Relaxed structures from a DFT study of C2H2 adsorbed on Ni/Si-terminated NiSi(111) precovered with 13.0 Si per nm²

They can include metastable forms and reference structures, such as a clean host or a free molecule. Learned potentials proposed many of the starting structures, and made any amorphous part.

A slab (C2H2Ni42Si63), relaxed in rev-vdW-DF2 with the first 51 atoms held:
109
Lattice="12.2077 0 0 -3.6401 9.4845 0 0 0 25" pbc="T T F"
Si 10.925 0.632 6
Si 5.643 3.794 6
Si 0.36 6.955 6
Ni 10.224 2.833 6.214
Ni 4.942 5.995 6.214
Ni -0.341 9.156 6.214
Si 5.426 0.475 6.349
Si 0.144 3.637 6.349
Si 7.069 6.798 6.349
Si 1.746 1.488 6.425
Si 8.671 4.65 6.425
Si 3.389 7.811 6.425
Ni 3.874 2.291 6.56
Ni -1.409 5.453 6.56
Ni 5.516 8.614 6.56
Si 8.455 1.331 6.774
Si 3.172 4.492 6.774
Si -2.11 7.654 6.774
Ni 6.365 2.25 7.511
Ni 1.083 5.412 7.511
Ni 8.008 8.573 7.511
Ni -0.119 1.743 7.78
Ni 6.806 4.905 7.78
Ni 1.523 8.066 7.78
Si 9.998 2.662 8.517
Si 4.716 5.824 8.517
Si -0.567 8.985 8.517
Ni 2.372 1.702 8.731
Ni 9.297 4.863 8.731
Ni 4.015 8.025 8.731
Si 6.102 0.357 8.942
Si 4.499 2.505 8.866
Si 0.82 3.518 8.942
Si -0.783 5.667 8.866
Si 7.745 6.68 8.942
Si 6.142 8.828 8.866
Ni 8.229 1.16 9.077
Ni 2.947 4.321 9.077
Ni -2.336 7.483 9.077
Si 0.603 0.2 9.291
Si 7.528 3.361 9.291
Si 2.246 6.522 9.291
Ni 10.721 1.119 10.028
Ni 5.438 4.28 10.028
Ni 0.156 7.441 10.028
Ni 4.236 0.612 10.296
Ni -1.046 3.773 10.296
Ni 5.879 6.934 10.296
Si 2.147 1.531 11.033
Si 9.072 4.692 11.033
Si 3.789 7.854 11.033
Ni 6.694 0.588 11.26
Ni 1.404 3.74 11.297
Si 3.551 4.504 11.348
Ni 8.336 6.899 11.292
Si -1.73 7.668 11.347
Si 8.847 1.343 11.364
Si 5.175 2.388 11.491
Si -0.103 5.555 11.459
Si 6.83 8.711 11.486
Ni 2.025 6.332 11.627
Ni 0.38 0.01 11.662
Ni 7.309 3.17 11.656
Si 1.35 8.551 11.747
Si -0.308 2.219 11.759
Si 6.625 5.385 11.774
Ni 4.52 6.276 12.508
Ni -0.771 9.432 12.507
Ni 9.767 3.097 12.587
Ni 3.292 2.616 12.797
Ni -1.983 5.757 12.798
Ni 4.947 8.92 12.764
Si 6.569 0.247 13.641
Si 1.289 3.371 13.731
Si 8.213 6.496 13.685
Ni 0.563 5.687 13.815
Si 9.489 1.131 13.934
Si 4.205 4.363 13.865
Si -1.065 7.511 13.862
Ni -0.53 1.851 13.989
Ni 5.781 2.507 13.961
Si 8.027 3.475 14.023
Ni 6.365 5.069 14.029
Si 2.79 6.616 13.968
Ni 1.098 8.253 13.97
Ni 7.456 8.755 13.959
Si 1.17 0.216 14.054
Si -1.196 4.15 14.198
Si 3.876 1.017 14.322
Si 5.523 7.34 14.316
Si 6.336 1.389 15.924
Si 1.225 4.834 15.873
Si 8.146 7.674 15.936
Si 2.352 8.548 15.883
Si 3.524 5.104 16.042
Si 0.419 7.128 15.994
Si 10.874 0.441 16.065
Si 0.381 2.06 16.07
Si 5.551 3.793 16.062
C -1.383 4.313 16.115
Si 7.403 5.394 16.078
Si -1.75 8.164 16.109
Si 8.691 1.437 16.188
Si 2.449 0.957 16.274
Si 9.048 3.723 16.296
H -1.461 5.406 16.298
Si 4.322 7.316 16.403
C -0.103 3.771 16.77
H -0.064 3.85 17.868

A slab (C2H2Ni42Si63), relaxed in rev-vdW-DF2 with the first 51 atoms held:
109
Lattice="12.2077 0 0 -3.6401 9.4845 0 0 0 25" pbc="T T F"
Si 10.925 0.632 6
Si 5.643 3.794 6
Si 0.36 6.955 6
Ni 10.224 2.833 6.214
Ni 4.942 5.995 6.214
Ni -0.341 9.156 6.214
Si 5.426 0.475 6.349
Si 0.144 3.637 6.349
Si 7.069 6.798 6.349
Si 1.746 1.488 6.425
Si 8.671 4.65 6.425
Si 3.389 7.811 6.425
Ni 3.874 2.291 6.56
Ni -1.409 5.453 6.56
Ni 5.516 8.614 6.56
Si 8.455 1.331 6.774
Si 3.172 4.492 6.774
Si -2.11 7.654 6.774
Ni 6.365 2.25 7.511
Ni 1.083 5.412 7.511
Ni 8.008 8.573 7.511
Ni -0.119 1.743 7.78
Ni 6.806 4.905 7.78
Ni 1.523 8.066 7.78
Si 9.998 2.662 8.517
Si 4.716 5.824 8.517
Si -0.567 8.985 8.517
Ni 2.372 1.702 8.731
Ni 9.297 4.863 8.731
Ni 4.015 8.025 8.731
Si 6.102 0.357 8.942
Si 4.499 2.505 8.866
Si 0.82 3.518 8.942
Si -0.783 5.667 8.866
Si 7.745 6.68 8.942
Si 6.142 8.828 8.866
Ni 8.229 1.16 9.077
Ni 2.947 4.321 9.077
Ni -2.336 7.483 9.077
Si 0.603 0.2 9.291
Si 7.528 3.361 9.291
Si 2.246 6.522 9.291
Ni 10.721 1.119 10.028
Ni 5.438 4.28 10.028
Ni 0.156 7.441 10.028
Ni 4.236 0.612 10.296
Ni -1.046 3.773 10.296
Ni 5.879 6.934 10.296
Si 2.147 1.531 11.033
Si 9.072 4.692 11.033
Si 3.789 7.854 11.033
Ni 6.684 0.577 11.261
Si 8.835 1.324 11.344
Ni 1.404 3.74 11.312
Ni 8.328 6.891 11.292
Si -1.728 7.671 11.343
Si 3.548 4.511 11.359
Si 5.146 2.386 11.481
Si -0.09 5.552 11.476
Si 6.832 8.706 11.485
Ni 0.382 0 11.645
Ni 7.283 3.149 11.611
Ni 2.025 6.341 11.652
Si -0.295 2.216 11.774
Si 6.619 5.378 11.808
Si 1.338 8.551 11.763
Ni 9.783 3.096 12.501
Ni 4.512 6.271 12.522
Ni -0.775 9.436 12.514
Ni 3.273 2.625 12.804
Ni -1.98 5.777 12.754
Ni 4.944 8.913 12.772
Si 6.562 0.248 13.65
Si 8.235 6.519 13.705
Si 9.527 1.145 13.849
Si 1.294 3.367 13.826
Ni 5.732 2.482 13.911
Si 7.952 3.312 13.872
Si 4.214 4.357 13.896
Ni 0.512 5.66 13.918
Si -1.067 7.505 13.864
Ni -0.541 1.883 14.014
Si 2.806 6.608 14.047
Ni 1.098 8.251 13.996
Ni 7.455 8.79 13.957
Si 1.164 0.227 14.061
Ni 6.42 5.034 14.096
Si -1.34 4.167 14.231
Si 3.854 1.019 14.324
Si 5.562 7.323 14.315
Si 6.396 1.501 15.917
Si 1.151 4.811 15.941
Si 8.081 7.754 15.949
Si 2.293 8.634 15.93
Si 10.85 0.616 16.042
Si 8.743 1.891 15.992
Si 0.552 2.157 16.005
Si 7.66 5.404 16.034
Si 0.368 7.122 16.025
Si 5.662 3.871 16.104
Si 3.505 4.998 16.104
Si -1.791 8.151 16.088
Si 2.53 0.908 16.331
Si 9.681 4.099 16.267
Si 4.185 7.257 16.265
C 0.155 3.753 17.207
C -1.219 4.007 17.552
H 0.817 3.599 18.079
H -1.483 3.917 18.613

A slab (C2H2Ni42Si63), relaxed in rev-vdW-DF2 with the first 51 atoms held:
109
Lattice="12.2077 0 0 -3.6401 9.4845 0 0 0 25" pbc="T T F"
Si 10.925 0.632 6
Si 5.643 3.794 6
Si 0.36 6.955 6
Ni 10.224 2.833 6.214
Ni 4.942 5.995 6.214
Ni -0.341 9.156 6.214
Si 5.426 0.475 6.349
Si 0.144 3.637 6.349
Si 7.069 6.798 6.349
Si 1.746 1.488 6.425
Si 8.671 4.65 6.425
Si 3.389 7.811 6.425
Ni 3.874 2.291 6.56
Ni -1.409 5.453 6.56
Ni 5.516 8.614 6.56
Si 8.455 1.331 6.774
Si 3.172 4.492 6.774
Si -2.11 7.654 6.774
Ni 6.365 2.25 7.511
Ni 1.083 5.412 7.511
Ni 8.008 8.573 7.511
Ni -0.119 1.743 7.78
Ni 6.806 4.905 7.78
Ni 1.523 8.066 7.78
Si 9.998 2.662 8.517
Si 4.716 5.824 8.517
Si -0.567 8.985 8.517
Ni 2.372 1.702 8.731
Ni 9.297 4.863 8.731
Ni 4.015 8.025 8.731
Si 6.102 0.357 8.942
Si 4.499 2.505 8.866
Si 0.82 3.518 8.942
Si -0.783 5.667 8.866
Si 7.745 6.68 8.942
Si 6.142 8.828 8.866
Ni 8.229 1.16 9.077
Ni 2.947 4.321 9.077
Ni -2.336 7.483 9.077
Si 0.603 0.2 9.291
Si 7.528 3.361 9.291
Si 2.246 6.522 9.291
Ni 10.721 1.119 10.028
Ni 5.438 4.28 10.028
Ni 0.156 7.441 10.028
Ni 4.236 0.612 10.296
Ni -1.046 3.773 10.296
Ni 5.879 6.934 10.296
Si 2.147 1.531 11.033
Si 9.072 4.692 11.033
Si 3.789 7.854 11.033
Ni 1.421 3.732 11.224
Ni 6.696 0.579 11.253
Ni 8.32 6.891 11.299
Si 8.844 1.339 11.359
Si 3.555 4.515 11.356
Si -1.734 7.668 11.354
Si 5.162 2.386 11.474
Si -0.087 5.546 11.503
Si 6.82 8.711 11.492
Ni 7.289 3.157 11.614
Ni 0.375 0.013 11.664
Si -0.303 2.225 11.739
Ni 2.02 6.341 11.651
Si 6.604 5.382 11.818
Si 1.345 8.555 11.76
Ni 9.783 3.117 12.535
Ni 4.483 6.267 12.542
Ni -0.779 9.447 12.52
Ni 3.295 2.623 12.777
Ni -1.975 5.763 12.784
Ni 4.94 8.938 12.794
Si 6.556 0.274 13.639
Si 1.244 3.441 13.572
Si 8.216 6.53 13.707
Si 9.522 1.171 13.895
Ni 5.732 2.501 13.924
Si 7.939 3.358 13.883
Si 4.159 4.348 13.947
Si -1.038 7.492 13.86
Ni -0.519 1.86 13.957
Ni 1.11 8.27 13.987
Ni 7.422 8.789 13.958
Si 1.15 0.193 14.05
Ni 6.371 5.056 14.102
Ni 0.531 5.637 14.099
Si 2.778 6.583 14.077
Si 3.877 1.02 14.31
Si -1.324 4.162 14.302
Si 5.533 7.33 14.325
Si 0.757 2.189 15.821
Si 6.449 1.554 15.921
Si 2.268 8.694 15.935
Si 7.652 5.415 16.003
Si 0.358 7.16 16.013
Si 8.074 7.784 15.952
Si 10.965 0.716 16.051
Si 8.81 1.904 16.079
Si 5.618 3.903 16.122
Si -1.798 8.207 16.051
Si 0.95 4.597 16.165
Si 3.37 4.944 16.161
Si 4.078 7.207 16.22
Si 9.64 4.115 16.33
Si 2.655 0.918 16.38
C -0.118 4.693 17.741
C -1.461 4.51 17.802
H 0.421 4.925 18.672
H 10.255 4.621 18.779
